Relaxed structures from a DFT study of PtAl (P213)

They can include metastable forms and reference structures, such as a clean host or a free molecule. Learned potentials proposed many of the starting structures, and made any amorphous part.

A crystal (PtAl), relaxed in rev-vdW-DF2:
{"group": "P2_13", "cell": {"a": 4.901}, "sites": [["Al", "4a", 0.1562, 0.3438, 0.6562], ["Pt", "4a", 0.1558, 0.1558, 0.1558]]}
